Relaxed point defects in SrS (Fm-3m)

Each is one defect in a periodic cell, named by the atoms that it adds and removes. Nearby atoms may have rearranged, and its site needn't be the most stable one. Unless it was free, the lattice is the bulk crystal's, which may come from another functional.

One S vacancy (S26Sr27, charge +2), loosely relaxed in r2SCAN+rVV10:
53
Lattice="9.0247 0 -9.0247 0 9.0247 -9.0247 9.0247 9.0247 0" pbc="T T T"
Sr 9.021 6.025 -15.046
S 9.074 9.071 -15.047
S 14.998 14.992 -15.047
Sr 15.053 18.04 -15.047
S 12.033 9.07 -12.086
S 9.071 12.028 -12.086
S 14.996 12.031 -12.085
S 12.034 14.991 -12.085
Sr 6.023 6.02 -12.034
S 9.03 6.008 -12.044
Sr 12.035 6.024 -12.032
S 6.013 9.028 -12.043
Sr 9.021 9.016 -12.035
Sr 6.027 12.032 -12.035
Sr 18.043 12.031 -12.029
Sr 12.035 18.037 -12.03
Sr 12.033 12.03 -11.845
S 9.071 3.005 -8.984
S 6.014 6.009 -9.027
Sr 9.021 6.018 -9.036
S 12.033 5.969 -8.985
Sr 6.023 9.016 -9.033
S 9.032 9.026 -9.027
Sr 12.035 9.015 -9.042
S 15.039 9.027 -9.027
S 3.01 9.069 -8.984
S 5.974 12.029 -8.989
Sr 9.021 12.03 -9.04
S 12.036 12.029 -9.004
Sr 15.05 12.032 -9.037
S 9.03 15.034 -9.026
Sr 12.035 15.045 -9.037
S 5.99 3.005 -6.024
Sr 8.831 3.006 -6.023
S 3.01 5.986 -6.023
Sr 6.025 6.021 -6.023
S 9.072 5.967 -6.024
Sr 12.034 6.203 -6.023
Sr 3.008 8.826 -6.022
Sr 9.015 9.013 -6.023
S 12.033 9.05 -6.023
S 5.969 9.068 -6.022
Sr 6.207 12.029 -6.023
S 9.053 12.031 -6.023
Sr 12.036 12.033 -6.024
S 3.01 3.004 -3.043
S 6.014 6.01 -3.019
Sr 9.021 6.016 -3.011
Sr 6.021 9.017 -3.01
S 9.03 9.027 -3.019
Sr 3.007 3.007 -0.197
Sr 6.02 6.018 -0.01
Sr 9.021 9.018 -0.009

One S vacancy (S26Sr27, charge +1, atomic moments summing to 0.2 μB), loosely relaxed in r2SCAN+rVV10:
53
Lattice="9.0247 0 -9.0247 0 9.0247 -9.0247 9.0247 9.0247 0" pbc="T T T"
S 9.045 9.042 -15.049
S 15.024 15.019 -15.047
Sr 15.046 18.044 -15.046
S 12.035 9.041 -12.058
S 9.045 12.029 -12.059
S 15.024 12.03 -12.058
S 12.035 15.019 -12.058
Sr 6.021 6.017 -12.037
S 9.029 6.011 -12.042
S 6.016 9.024 -12.041
Sr 9.024 9.02 -12.038
Sr 12.037 12.031 -11.965
Sr 12.035 18.043 -12.036
S 9.045 3.005 -9.012
S 6.016 6.012 -9.029
Sr 9.023 6.017 -9.034
S 12.033 5.995 -9.012
S 3.008 9.041 -9.012
Sr 6.02 9.02 -9.032
S 9.028 9.024 -9.028
Sr 12.035 9.019 -9.035
S 15.041 9.025 -9.028
S 5.998 12.03 -9.013
Sr 9.023 12.031 -9.035
S 12.032 12.03 -9.031
Sr 15.046 12.032 -9.034
S 9.028 15.038 -9.029
Sr 12.035 15.041 -9.033
S 6.018 3.005 -6.021
Sr 8.949 3.006 -6.025
S 3.01 6.013 -6.022
Sr 6.02 6.016 -6.022
S 9.045 5.995 -6.024
Sr 12.035 6.089 -6.022
Sr 3.009 8.944 -6.023
S 5.998 9.041 -6.022
Sr 9.022 9.019 -6.022
S 12.033 9.022 -6.023
Sr 6.091 12.03 -6.02
S 9.026 12.03 -6.024
Sr 12.036 12.031 -6.023
Sr 9.024 15.043 -6.023
S 3.011 3.005 -3.015
Sr 6.021 3.006 -3.013
Sr 3.011 6.017 -3.012
S 6.016 6.012 -3.016
Sr 9.023 6.014 -3.014
Sr 6.02 9.018 -3.012
S 9.028 9.024 -3.016
Sr 9.022 12.031 -3.01
Sr 3.006 3.006 -0.081
Sr 6.019 6.015 -0.009
Sr 9.023 9.019 -0.008

One Sr vacancy (S27Sr26, charge -1, atomic moments summing to 0.6 μB), relaxed in r2SCAN+rVV10:
53
Lattice="9.0247 0 -9.0247 0 9.0247 -9.0247 9.0247 9.0247 0" pbc="T T T"
S 12.037 12.033 -15.04
S 15.037 15.04 -15.039
S 9.022 9.024 -14.947
Sr 9.026 2.975 -11.982
Sr 6.022 6.017 -12.032
S 9.026 6.017 -12.049
S 6.014 9.024 -12.038
Sr 9.031 9.024 -12.036
S 12.038 9.024 -12.039
Sr 6.022 12.031 -12.032
S 9.026 12.03 -12.047
Sr 12.032 12.031 -12.033
S 15.039 12.033 -12.038
S 12.039 15.039 -12.04
Sr 9.026 15.072 -11.983
Sr 6.071 2.976 -9.026
Sr 11.981 2.976 -9.028
S 9.027 3.116 -9.026
S 6.004 6.018 -9.027
Sr 9.025 6.009 -9.028
S 12.046 6.018 -9.028
S 3.106 9.024 -9.032
Sr 6.018 9.024 -9.022
S 9.026 9.024 -9.027
Sr 12.033 9.024 -9.032
S 14.945 9.024 -9.023
S 6.005 12.03 -9.026
Sr 9.026 12.039 -9.026
S 12.048 12.03 -9.028
S 9.024 14.931 -9.029
Sr 6.07 15.072 -9.026
Sr 11.98 15.072 -9.028
Sr 6.057 -0.001 -6.057
Sr 9.024 2.975 -6.071
Sr 2.967 9.024 -6.06
Sr 9.024 15.073 -6.073
S 6.013 3.009 -6.014
S 3.012 6.015 -6.016
Sr 6.019 6.016 -6.022
S 9.025 6.018 -6.007
Sr 12.03 6.016 -6.023
S 6.013 9.024 -6.015
Sr 9.021 9.024 -6.018
S 12.036 9.024 -6.016
Sr 6.02 12.032 -6.021
S 9.025 12.03 -6.006
Sr 12.03 12.031 -6.023
S 9.03 9.023 -3.108
S 3.014 3.009 -3.015
Sr 3.006 6.016 -3.009
S 6.013 6.015 -3.014
Sr 6.06 9.024 -2.97
Sr 11.995 9.024 -2.973

One interstitial Sr atom (S27Sr28, charge +2), loosely relaxed in r2SCAN+rVV10:
55
Lattice="9.0247 0 -9.0247 0 9.0247 -9.0247 9.0247 9.0247 0" pbc="T T T"
S 11.99 11.986 -15.085
S 15.093 15.087 -15.093
S 9.026 9.023 -15.036
Sr 13.539 13.547 -13.536
S 9.076 6.018 -12.031
Sr 9.028 9.025 -12.045
S 12.031 8.973 -12.032
S 6.02 9.071 -12.031
S 8.975 12.028 -12.031
S 15.086 11.984 -11.99
S 11.981 15.085 -11.982
Sr 6.268 6.262 -11.783
Sr 11.788 11.785 -11.79
S 12.03 6.019 -9.076
S 6.02 12.028 -9.074
Sr 6.028 2.995 -8.984
S 9.025 3.012 -9.025
Sr 2.997 6.025 -8.982
S 6.02 6.018 -8.974
Sr 9.024 6.003 -9.026
S 3.014 9.024 -9.024
Sr 6.004 9.024 -9.024
S 9.024 9.021 -9.025
Sr 12.045 9.025 -9.028
S 15.036 9.023 -9.026
Sr 9.025 12.042 -9.026
S 12.03 12.028 -8.976
S 9.025 15.034 -9.025
Sr 9.025 18.046 -9.025
Sr 11.783 6.259 -6.266
Sr 6.26 11.785 -6.26
Sr 6.028 0.04 -6.029
Sr 3.027 3.024 -5.999
S 6.013 3.009 -6.014
Sr 8.984 2.995 -6.029
Sr 0.044 6.026 -6.029
S 3.012 6.011 -6.013
Sr 5.998 5.996 -5.998
S 8.974 6.018 -6.021
Sr 2.997 8.981 -6.028
S 6.019 8.973 -6.02
Sr 9.024 9.024 -6.005
S 12.03 9.07 -6.021
S 9.074 12.028 -6.021
Sr 2.997 0.04 -2.997
Sr 0.042 2.995 -2.998
S 3.012 3.01 -3.012
Sr 5.998 3.024 -3.027
Sr 3.027 5.996 -3.028
S 6.012 6.011 -3.013
Sr 8.981 6.025 -2.998
Sr 6.027 8.98 -2.998
S 9.024 9.024 -3.014
Sr 2.997 2.995 -0.042
Sr 6.028 6.025 -0.044

One interstitial Sr atom (S27Sr28, charge +1, atomic moments summing to 0.3 μB), relaxed in r2SCAN+rVV10:
55
Lattice="9.0247 0 -9.0247 0 9.0247 -9.0247 9.0247 9.0247 0" pbc="T T T"
S 11.987 11.964 -15.076
S 15.088 15.107 -15.078
S 9.026 9.023 -15.042
Sr 13.54 13.539 -13.536
S 9.073 6.015 -12.024
Sr 9.024 9.021 -12.05
S 12.032 8.967 -12.03
S 6.019 9.081 -12.028
S 8.97 12.027 -12.025
S 15.089 11.962 -11.998
S 11.986 15.106 -11.998
Sr 6.251 6.258 -11.795
Sr 11.797 11.791 -11.795
S 12.024 6.02 -9.074
S 6.026 12.028 -9.081
Sr 6.022 2.999 -8.997
S 9.025 3.011 -9.025
Sr 3.005 6.023 -8.999
S 6.027 6.02 -8.977
Sr 9.026 6.006 -9.025
S 3.007 9.025 -9.023
Sr 6.003 9.023 -9.025
S 9.024 9.022 -9.026
Sr 12.047 9.022 -9.025
S 15.042 9.025 -9.029
Sr 9.025 12.041 -9.025
S 12.024 12.028 -8.97
S 9.025 15.036 -9.025
Sr 11.8 6.256 -6.255
Sr 6.252 11.791 -6.257
Sr 6.028 0.037 -6.027
Sr 3.03 3.027 -5.993
S 6.017 3.007 -6.019
Sr 8.993 2.997 -6.02
Sr 0.03 6.024 -6.02
S 3.006 6.014 -6.022
Sr 5.998 5.992 -5.996
S 8.976 6.014 -6.027
Sr 2.998 8.985 -6.025
S 6.016 8.967 -6.021
Sr 9.025 9.021 -6.001
S 12.031 9.081 -6.023
S 9.08 12.028 -6.026
Sr 2.997 0.037 -3
Sr 0.032 2.997 -3.006
S 3.009 3.007 -3.006
Sr 5.995 3.028 -3.033
Sr 3.027 5.993 -3.03
S 6.019 6.014 -3.003
Sr 8.995 6.024 -3.006
Sr 6.027 8.984 -3.001
S 9.023 9.022 -3.009
Sr 3.004 2.999 -0.028
Sr 6.02 6.024 -0.027
Sr 9.025 9.023 -0.001

S in place of one Sr atom (S28Sr26, charge +2), loosely relaxed in r2SCAN+rVV10:
54
Lattice="9.0247 0 -9.0247 0 9.0247 -9.0247 9.0247 9.0247 0" pbc="T T T"
S 9.356 9.353 -17.727
S 9.083 9.087 -15.641
S 12.015 12.011 -15.069
Sr 15.049 12.049 -15.027
Sr 12.051 15.045 -15.03
S 15.065 15.062 -15.043
S 11.997 9.031 -12.055
S 9.033 11.993 -12.055
S 9.031 6.018 -12.037
S 6.022 9.028 -12.033
Sr 12.052 12.049 -12.035
S 15.066 12.033 -12.014
Sr 15.04 15.035 -12.044
S 12.038 15.063 -12.015
Sr 9.03 9.024 -11.935
S 9.09 2.42 -8.968
S 6.018 6.019 -9.026
S 11.995 6 -9.025
Sr 9.027 6.12 -9.028
Sr 6.125 9.024 -9.026
S 9.032 9.031 -9.026
Sr 12.066 9.024 -9.032
S 15.009 9.043 -9.008
S 2.416 9.088 -8.975
S 6 11.991 -9.023
S 12.024 12.021 -9.024
Sr 14.971 11.977 -9.03
Sr 9.027 12.065 -9.03
S 9.045 15.015 -9.013
Sr 11.978 14.966 -9.031
S 9.032 5.999 -6.06
S 5.999 9.031 -6.061
Sr 14.969 9.023 -6.075
Sr 9.026 14.967 -6.079
Sr 3.018 3.019 -6.012
S 6.054 2.996 -6.033
Sr 6.015 6.014 -6.007
S 2.997 6.053 -6.036
Sr 9.024 9.024 -5.991
S 12.021 9.031 -6.036
S 9.032 12.021 -6.035
Sr 9.031 3.097 -5.933
Sr 3.098 9.027 -5.931
Sr 11.981 9.024 -3.09
Sr 9.026 11.975 -3.087
S 2.999 2.996 -2.977
Sr 6.017 3.021 -3.016
Sr 3.023 6.013 -3.019
S 6.02 6.018 -3.01
Sr 9.026 6.076 -2.952
S 9.05 9.042 -3.047
Sr 6.084 9.023 -2.949
Sr 3.098 3.099 -0.002
Sr 6.08 6.077 -0.004

S in place of one Sr atom (S28Sr26, charge -2), loosely relaxed in r2SCAN+rVV10:
54
Lattice="9.0247 0 -9.0247 0 9.0247 -9.0247 9.0247 9.0247 0" pbc="T T T"
Sr 6.149 9.004 -15.143
Sr 9.047 11.989 -15.086
S 12.063 12.041 -15.036
S 15.028 15.017 -15.039
S 9.088 9.056 -14.863
S 9.037 6.01 -12.052
S 6.03 9.02 -12.066
Sr 6.041 6.03 -12.049
Sr 2.993 9.022 -11.997
Sr 9.044 9.028 -12.021
S 12.076 9.011 -12.024
Sr 6.045 12.009 -12.047
S 9.044 12.049 -12.037
Sr 12.052 12.017 -12.022
S 15.065 12.041 -12.028
S 12.06 15.029 -12.038
Sr 9.029 15.124 -11.943
S 16.523 8.312 -9.057
Sr 6.088 3.139 -9.022
S 9.027 3.131 -9.024
Sr 9.031 6.011 -9.025
S 12.037 6.008 -9.027
Sr 2.983 6.072 -9.027
S 6.021 6.062 -9.024
S 3.114 9.02 -9.023
Sr 5.995 9.027 -9.022
S 8.977 9.005 -9.022
Sr 11.88 9.009 -9.031
S 14.667 9.322 -9.004
Sr 2.94 11.953 -9.026
S 6.016 11.999 -9.022
Sr 9.036 11.992 -9.025
S 12.067 12.024 -9.026
S 9.126 14.817 -9.03
Sr 6.021 14.957 -9.024
Sr 2.985 9.024 -6.058
Sr 9.025 15.128 -6.113
S 6.036 3.022 -6.015
S 3.029 6.008 -6.016
Sr 6.036 6.035 -5.998
S 9.034 6.012 -6
Sr 12.029 6.022 -6.009
S 6.027 9.024 -5.972
Sr 9.036 9.03 -6.029
S 12.072 9.017 -6.028
Sr 6.042 12.01 -5.998
Sr 12.047 12.019 -6.03
S 9.04 12.054 -6.012
S 9.105 9.05 -3.186
Sr 0.026 2.961 -2.962
S 3.041 3.013 -3.015
Sr 3.006 6.017 -3.021
S 6.002 5.983 -3.012
Sr 6.164 8.997 -2.876

S in place of one Sr atom (S28Sr26, charge -4), loosely relaxed in r2SCAN+rVV10:
54
Lattice="9.0247 0 -9.0247 0 9.0247 -9.0247 9.0247 9.0247 0" pbc="T T T"
S 12.082 12.021 -15.063
S 15.058 14.996 -15.062
S 9.243 8.813 -14.547
S 9.018 6.004 -12.052
S 6.016 9.011 -12.053
Sr 6.055 12 -12.074
S 9.045 12.033 -12.06
Sr 12.043 11.995 -12.05
S 15.058 12.02 -12.081
S 12.065 15.015 -12.067
Sr 6.058 6.009 -12.048
Sr 12.016 6.036 -12.023
S 12.051 9.029 -12.045
Sr 9.038 15.068 -12.006
Sr 12.006 18.041 -12.011
Sr 9.026 9.025 -11.888
S 9.243 3.495 -9.245
S 14.547 8.817 -9.246
S 3.138 9.002 -9.055
S 6.022 12.027 -9.054
S 12.059 12.035 -9.052
S 9.05 14.917 -9.055
Sr 6.279 2.751 -9.026
S 6.013 5.993 -9.048
S 12.053 6.006 -9.025
Sr 9.025 6.163 -9.026
Sr 5.993 9.008 -9.04
Sr 11.881 9.026 -9.024
S 8.946 9.104 -8.953
Sr 9.041 12.063 -9.041
Sr 12 15.07 -9.04
S 8.16 0.866 -8.157
Sr 9.028 2.752 -6.276
Sr 15.302 9.023 -6.278
Sr 6.056 5.983 -6.056
Sr 12.045 6.009 -6.062
Sr 0.036 6.06 -6.072
Sr 2.967 8.995 -6.073
Sr 12.069 11.995 -6.059
S 5.974 3.052 -5.977
S 3.058 5.971 -6.027
S 9.046 5.992 -6.015
S 6.02 9.003 -6.025
Sr 9.039 9.009 -5.997
S 12.051 9.007 -6.017
Sr 6.045 12.007 -6.047
S 9.048 12.028 -6.024
S 3.058 3.005 -3.058
S 6.023 5.975 -3.056
S 9.051 9 -3.139
Sr 0.036 2.961 -2.972
Sr 6.072 8.995 -2.973
Sr 2.969 2.963 -0.038
Sr 6.071 6.06 -0.035

S in place of one Sr atom (S28Sr26, charge +1, atomic moments summing to 0.6 μB), relaxed in r2SCAN+rVV10:
54
Lattice="9.0247 0 -9.0247 0 9.0247 -9.0247 9.0247 9.0247 0" pbc="T T T"
S 9.622 9.615 -17.459
S 9.055 9.076 -15.336
S 12.018 12.017 -15.063
Sr 9.026 12.114 -14.959
S 15.05 15.048 -15.047
S 9.022 5.997 -12.053
S 6 9.017 -12.055
S 12.001 9.021 -12.056
Sr 9.018 9.015 -12.006
S 9.025 12 -12.049
Sr 12.041 12.035 -12.035
S 15.054 12.029 -12.028
S 12.034 15.047 -12.032
Sr 15.034 15.031 -12.047
S 8.986 8.99 -9.071
S 9.082 2.683 -8.973
S 6.003 5.997 -9.035
S 11.999 6.002 -9.035
Sr 9.017 6.056 -9.039
Sr 6.052 9.015 -9.038
Sr 12.022 9.016 -9.041
S 14.938 9.033 -9.022
S 2.721 9.076 -9.001
S 6.008 12 -9.032
Sr 9.019 12.024 -9.037
S 12.021 12.02 -9.03
Sr 14.977 11.956 -9.036
Sr 3.098 12.114 -9.03
S 9.036 14.945 -9.02
Sr 11.962 14.979 -9.039
S 9.023 6.002 -6.057
S 6 9.021 -6.056
Sr 14.974 9.017 -6.094
Sr 9.017 14.978 -6.094
S 6.038 2.994 -6.036
S 2.993 6.038 -6.038
Sr 6.009 6.008 -6.02
Sr 12.038 6.021 -6.02
Sr 9.016 9.016 -6.036
S 12.017 9.026 -6.04
Sr 6.024 12.036 -6.017
S 9.028 12.02 -6.036
Sr 12.033 12.033 -6.024
Sr 3.085 9.025 -5.946
S 9.034 9.033 -3.12
Sr 11.961 9.016 -3.082
Sr 9.02 11.956 -3.08
S 2.996 2.994 -2.994
Sr 6.013 3.008 -3.02
Sr 3.013 6.009 -3.022
S 6.009 6.005 -3.023
Sr 9.018 6.082 -2.947
Sr 6.085 9.013 -2.948
Sr 6.085 6.082 -0.014

S in place of one Sr atom (S28Sr26, charge -1, atomic moments summing to 0.6 μB), loosely relaxed in r2SCAN+rVV10:
54
Lattice="9.0247 0 -9.0247 0 9.0247 -9.0247 9.0247 9.0247 0" pbc="T T T"
Sr 18.037 15.084 -15.083
Sr 6.075 8.993 -15.037
S 12.043 12.031 -15.047
S 15.011 15.01 -15.022
S 9.061 9.044 -14.899
S 9.03 6.015 -12.052
Sr 6.025 6.024 -12.034
S 6.018 9.027 -12.048
Sr 9.036 9.028 -12.017
S 12.074 9.021 -12.025
Sr 6.03 12.029 -12.046
S 9.032 12.045 -12.046
Sr 12.036 12.031 -12.043
S 15.043 12.039 -12.04
S 12.045 15.036 -12.037
S 14.899 9.161 -9.091
Sr 6.086 3.114 -9.039
S 9.017 3.126 -9.033
S 6.02 6.044 -9.025
Sr 9.034 6.017 -9.033
S 12.057 6.019 -9.028
Sr 2.996 6.08 -9.031
S 3.116 9.02 -9.03
Sr 6.008 9.03 -9.038
S 9.022 9.021 -9.028
Sr 11.946 9.01 -9.025
S 6.016 12.028 -9.033
Sr 9.032 12 -9.034
S 12.075 12.015 -9.036
S 9.079 14.889 -9.042
Sr 6.034 14.984 -9.003
S 16.768 8.364 -8.602
Sr 9.034 2.98 -6.076
Sr 2.983 9.023 -6.087
S 6.021 2.998 -6.036
S 3.017 6.01 -6.021
Sr 6.026 6.018 -6.015
S 9.022 6.012 -6.016
Sr 12.018 6.009 -6.013
S 6.017 9.021 -6.031
Sr 9.037 9.028 -6.026
S 12.066 9.017 -6.033
Sr 6.023 12.021 -6.021
S 9.03 12.049 -6.025
Sr 12.036 12.026 -6.028
Sr 6.094 9.035 -3.079
S 9.027 9.029 -3.141
Sr 0.01 2.957 -2.964
S 3.026 3.013 -3.022
Sr 3.007 6.015 -3.018
S 6.021 6.029 -2.992
Sr 9.036 6.077 -2.985
Sr 11.979 9.025 -2.959
Sr 2.94 2.937 -0.009

S in place of one Sr atom (S28Sr26, charge -3, atomic moments summing to 0.6 μB), relaxed in r2SCAN+rVV10:
54
Lattice="9.0247 0 -9.0247 0 9.0247 -9.0247 9.0247 9.0247 0" pbc="T T T"
Sr 9.039 11.898 -15.174
S 12.06 12.017 -15.053
S 15.053 15.008 -15.06
S 9.117 8.822 -14.659
S 6.02 9.004 -12.074
S 12.047 9.009 -12.057
Sr 6.037 11.992 -12.055
S 9.042 12.028 -12.057
S 15.054 12.008 -12.066
S 12.055 15.006 -12.063
Sr 6.049 6.005 -12.048
S 9.029 5.993 -12.044
Sr 12.048 11.994 -12.041
Sr 9.034 15.077 -11.99
Sr 12.01 18.028 -12.018
Sr 9.028 9.012 -11.931
S 9.152 3.454 -9.223
S 14.693 8.853 -9.142
S 3.144 8.984 -9.061
Sr 6.055 15.043 -9.053
Sr 6.22 2.812 -9.025
S 6.014 5.979 -9.041
S 12.037 5.988 -9.035
Sr 9.02 6.161 -9.026
Sr 6.001 9 -9.047
Sr 11.946 9.011 -9.036
S 8.98 9.088 -8.977
S 6.006 12.01 -9.044
S 12.068 12.021 -9.046
Sr 9.037 12.051 -9.041
S 9.032 14.92 -9.036
Sr 11.996 15.062 -9.041
S 8.495 1.124 -8.298
Sr 6.262 0.029 -6.255
Sr 12.05 6.01 -6.053
Sr 2.929 8.994 -6.097
Sr 12.058 11.992 -6.051
Sr 9.045 15.036 -6.058
S 5.989 3.033 -5.99
S 3.035 5.973 -6.028
Sr 6.033 5.993 -6.046
S 9.038 5.99 -6.014
S 6.007 8.999 -6.024
Sr 9.039 9.003 -6.005
S 12.071 9.004 -6.029
Sr 6.028 12 -6.041
S 9.037 12.009 -6.03
S 9.044 9 -3.142
S 3.035 2.99 -3.045
Sr 2.998 6.006 -3.009
S 6.02 5.972 -3.045
Sr 6.074 8.987 -2.968
Sr 9.043 11.97 -3.005
Sr 2.944 2.923 -0.02

Sr in place of one S atom (S26Sr28, charge +2), loosely relaxed in r2SCAN+rVV10:
54
Lattice="9.0247 0 -9.0247 0 9.0247 -9.0247 9.0247 9.0247 0" pbc="T T T"
Sr 15.09 15.087 -18.023
Sr 11.042 11.037 -16.035
Sr 9.022 6.008 -15.017
Sr 6.007 9.019 -15.013
S 9.162 9.159 -15.01
Sr 15.04 12.064 -15.006
Sr 12.068 15.04 -15.011
S 15.077 15.073 -15.018
Sr 9.02 3.036 -12.049
Sr 6.045 6.047 -12.006
S 9.06 6.038 -12.012
Sr 12.046 6.032 -12.02
Sr 3.042 9.02 -12.04
S 12.072 9.023 -11.987
Sr 15.091 9.049 -11.986
S 6.046 9.056 -12.011
Sr 9.059 9.056 -11.971
Sr 6.032 12.042 -12.023
S 9.024 12.067 -11.987
Sr 12.072 12.063 -12.038
S 15.077 12.056 -12.002
Sr 9.054 15.085 -11.989
S 12.058 15.072 -12.002
S 12.043 12.049 -9.07
Sr 6.001 3.036 -9.034
Sr 3.039 6.011 -9.031
S 6.045 6.038 -8.991
Sr 9.057 6.085 -9
S 12.069 6.063 -9.025
Sr 12.058 9.049 -9.005
Sr 6.079 9.055 -8.998
S 9.061 9.063 -8.989
S 15.077 9.067 -8.984
S 6.069 12.068 -9.03
Sr 9.052 12.058 -9.003
S 9.067 15.072 -8.987
S 9.163 3.043 -8.887
S 3.042 9.159 -8.889
Sr 11.957 11.96 -6.095
S 5.859 3.01 -6.014
S 3.015 5.864 -6.011
Sr 6.032 6.03 -6.006
S 9.029 6.063 -5.986
S 6.07 9.022 -5.982
Sr 9.05 9.049 -5.994
S 12.049 8.982 -6.002
S 8.983 12.048 -6.009
Sr 8.573 3.247 -5.784
Sr 3.252 8.582 -5.779
S 3.016 3.012 -3.166
S 6.027 6.025 -3.001
S 9.069 9.066 -2.977
Sr 3.245 3.246 -0.447
Sr 8.986 8.978 -0.044

Sr in place of one S atom (S26Sr28, charge +4), loosely relaxed in r2SCAN+rVV10:
54
Lattice="9.0247 0 -9.0247 0 9.0247 -9.0247 9.0247 9.0247 0" pbc="T T T"
Sr 15.089 15.086 -18.031
Sr 11.11 11.095 -15.98
Sr 9.031 6.018 -15.02
Sr 6.018 9.025 -15.017
S 9.242 9.238 -15.031
S 15.032 15.027 -15.017
S 12.063 9.092 -12.052
S 9.09 12.063 -12.054
Sr 9.027 3.028 -12.041
S 9.068 6.029 -12.018
Sr 12.046 6.033 -12.02
Sr 6.057 6.054 -11.998
Sr 3.03 9.027 -12.042
Sr 9.042 9.042 -11.984
Sr 15.09 9.046 -11.99
S 6.029 9.064 -12.017
Sr 6.035 12.043 -12.019
S 15.029 12.059 -12.05
S 12.059 15.03 -12.045
Sr 9.045 15.088 -11.988
Sr 12.067 12.068 -11.82
Sr 6.013 3.033 -9.027
Sr 3.031 6.01 -9.022
S 6.032 6.033 -8.986
S 12.062 5.994 -8.959
Sr 9.042 6.07 -9.008
Sr 6.074 9.045 -9.006
Sr 12.052 9.034 -9.014
S 9.059 9.055 -8.996
S 15.061 9.067 -8.984
S 12.05 12.044 -9.021
S 5.996 12.061 -8.962
Sr 9.038 12.052 -9.013
S 9.069 15.061 -8.984
S 9.244 3.018 -8.816
S 3.022 9.231 -8.824
Sr 11.951 11.952 -6.099
S 5.811 3.011 -6.018
S 3.013 5.807 -6.016
Sr 6.034 6.034 -6.007
S 9.093 5.993 -5.989
Sr 12.069 6.229 -5.983
Sr 9.038 9.038 -5.998
S 12.051 9.031 -6.006
S 5.994 9.094 -5.989
Sr 6.232 12.066 -5.986
S 9.032 12.05 -6.003
Sr 8.479 3.195 -5.83
Sr 3.2 8.471 -5.823
S 3.011 3.011 -3.217
S 6.02 6.02 -3.007
S 9.068 9.066 -2.987
Sr 3.202 3.201 -0.555
Sr 8.968 8.97 -0.054

Sr in place of one S atom (S26Sr28, charge -2), loosely relaxed in r2SCAN+rVV10:
54
Lattice="9.0247 0 -9.0247 0 9.0247 -9.0247 9.0247 9.0247 0" pbc="T T T"
Sr 15.065 15.074 -18.025
Sr 10.955 10.903 -16.113
Sr 12.014 15.008 -15.053
Sr 9.018 6.011 -15.019
Sr 6.022 9.018 -15.01
S 9.059 9.06 -15.021
Sr 14.993 12.024 -15.028
S 15.043 15.043 -15.016
Sr 12.038 12.024 -12.075
Sr 9.028 3.035 -12.023
Sr 6.03 6.036 -12.012
S 9.033 6.043 -12.006
Sr 12.035 6.001 -12.008
Sr 3.033 9.019 -12.02
S 6.041 9.04 -12.002
Sr 15.086 9.033 -11.982
Sr 9.068 9.067 -12.015
Sr 6.012 12.035 -12.02
S 15.059 12.045 -12.008
S 9.009 12.084 -11.959
S 12.05 15.045 -12.024
Sr 9.043 15.08 -11.995
S 12.09 8.986 -11.948
S 12.039 12.042 -9.064
Sr 6.019 3.032 -9.013
Sr 3.02 6.014 -9.024
S 6.037 6.042 -9.008
Sr 9.063 6.039 -8.981
S 12.066 6.099 -9.048
S 9.037 9.047 -9.004
Sr 12.046 9.049 -9.001
S 3.022 9.068 -8.987
Sr 6.025 9.068 -8.974
S 15.061 9.063 -8.991
S 6.083 12.082 -9.029
Sr 9.047 12.053 -8.995
S 9.043 15.058 -8.996
S 9.102 3.029 -8.946
Sr 11.985 11.979 -6.058
S 5.907 3.001 -5.995
S 2.998 5.9 -6.015
Sr 6.025 6.005 -6.006
S 8.99 6.095 -5.974
S 6.091 8.985 -5.951
Sr 9.04 9.049 -5.995
S 12.042 8.965 -6
S 8.978 12.04 -6.004
Sr 8.7 3.224 -5.812
Sr 3.248 8.674 -5.76
S 3.018 3.002 -3.115
S 6.02 6.027 -2.998
S 9.052 9.066 -2.982
Sr 3.204 3.221 -0.323
Sr 8.977 8.965 -0.043

Sr in place of one S atom (S26Sr28, charge +3, atomic moments summing to 0.2 μB), loosely relaxed in r2SCAN+rVV10:
54
Lattice="9.0247 0 -9.0247 0 9.0247 -9.0247 9.0247 9.0247 0" pbc="T T T"
Sr 15.091 15.088 -18.027
Sr 11.056 11.05 -16.022
Sr 9.025 6.009 -15.015
Sr 6.01 9.023 -15.015
S 9.196 9.193 -15.015
S 15.061 15.058 -15.019
Sr 9.024 3.036 -12.044
S 9.066 6.037 -12.014
Sr 12.047 6.033 -12.018
Sr 6.052 6.051 -12.001
Sr 3.038 9.023 -12.042
Sr 9.05 9.049 -11.973
Sr 15.092 9.048 -11.986
S 6.039 9.062 -12.014
S 12.068 9.056 -12.02
Sr 6.034 12.045 -12.02
S 9.055 12.065 -12.021
Sr 12.073 12.07 -11.952
S 15.06 12.057 -12.017
Sr 9.051 15.088 -11.986
S 12.059 15.059 -12.017
S 12.047 12.046 -9.056
Sr 6.009 3.036 -9.029
Sr 3.038 6.009 -9.028
S 6.04 6.037 -8.987
S 12.067 6.03 -8.994
Sr 9.05 6.079 -9.004
Sr 6.08 9.049 -9.003
Sr 12.058 9.04 -9.011
S 9.061 9.059 -8.991
S 15.071 9.068 -8.983
S 6.032 12.065 -8.998
Sr 9.042 12.057 -9.011
S 9.069 15.07 -8.983
S 9.198 3.035 -8.855
S 3.039 9.193 -8.857
Sr 11.954 11.953 -6.098
S 5.84 3.012 -6.013
S 3.016 5.838 -6.013
Sr 6.036 6.033 -6.006
S 9.059 6.03 -5.986
Sr 12.073 6.1 -5.981
Sr 9.042 9.04 -5.995
S 12.049 8.995 -6.004
S 6.033 9.056 -5.985
S 8.997 12.046 -6.006
Sr 6.101 12.071 -5.98
Sr 8.53 3.226 -5.805
Sr 3.23 8.527 -5.798
S 3.015 3.013 -3.188
S 6.025 6.024 -3.003
S 9.069 9.068 -2.982
Sr 3.224 3.226 -0.498
Sr 8.975 8.974 -0.053
